Monoclinic CsRb3Pt2Bi2Sb2 from first principles

CsRb3Pt2Bi2Sb2 was modelled from Cs2PtBi2 (Cmcm; itself a constructed crystal) by replacing 75% of the Cs by Rb in an ordered pattern, then making a 2 + 2 superlattice of Bi and Sb (100) planes (on the ordered crystal's own axes).

Structure relaxed by HSE06 in the program VASP. Relaxed separately: r2SCAN (VASP).

Computing times, on virtual CPUs of a shared Intel Xeon server
Method | k-points | One run
HSE06 (VASP) | 2×2×2 | 31 min on 16 CPUs
r2SCAN (VASP) | 3×3×2 | 5.4 min on 8 CPUs
PBE0 (VASP) | 2×2×1 | 4.4 min on 16 CPUs
One run is the wall time to compute the 20-atom cell from scratch, at fixed geometry with those k-points, plus any analysis of its bands, orbitals and charges, which differs between methods. Semilocal runs correct the energies, forces and stresses of HSE06 (VASP) for a coarse k-mesh, and a single run's time leaves them out.

Spin-orbit coupling is left out of the properties listed below, though the crystal holds Bi, Pt and Sb. The HSE06 k-mesh is coarse, which can put its gap about 0.05 eV off. A review of the runs doubts the volume per atom from PBEsol (VASP) and r2SCAN (VASP), as the k-mesh, or the interpolation on it, may be too coarse.

Monoclinic, Cm (No. 8), with a = 14.602 Å, b = 7.593 Å, c = 13.901 Å, β = 90.0°
Rb 2a (0.1979, 0, 0.6227), 2a (0.1928, 0, 0.1271), 2a (0.8077, 0, 0.8734), 2a (0.8021, 0, 0.3769), 2a (0.3941, 0, 0.8682), 2a (0.4002, 0, 0.3809)
Cs 2a (0.6063, 0, 0.6203), 2a (0.6093, 0, 0.1302)
Pt 2a (0.9997, 0, 0.5008), 2a (0.0001, 0, 0.0009), 2a (0.9995, 0, 0.7460), 2a (0.0002, 0, 0.2524)
Sb 4b (0.3980, 0.316, 0.6239), 4b (0.0994, 0.184, 0.3762)
Bi 4b (0.3959, 0.305, 0.1260), 4b (0.1018, 0.195, 0.8739)

Property | Method and value
Band gap (eV) | HSE06 gives 1.00, r2SCAN gives 0.67
Formation energy (eV/atom) | HSE06 gives −0.524, r2SCAN gives −0.539
Volume per atom (Å³) | HSE06 gives 38.53, r2SCAN gives 37.60
Harmonic-mean electron mass (m_e) | r2SCAN gives 0.216

PBE0 typically makes a semiconductor's gap 0.5 eV too wide. The hybrid PBE0 in the program VASP disagrees on the band gap, giving 1.67 eV. PBEsol in the program VASP disagrees on the band gap, giving 0.19 eV. LMBJ in the program VASP has no result, as it failed a test of convergence.

At 0 K, the machine-learned potential PET-OMat-S finds a vibration that is very soft or unstable.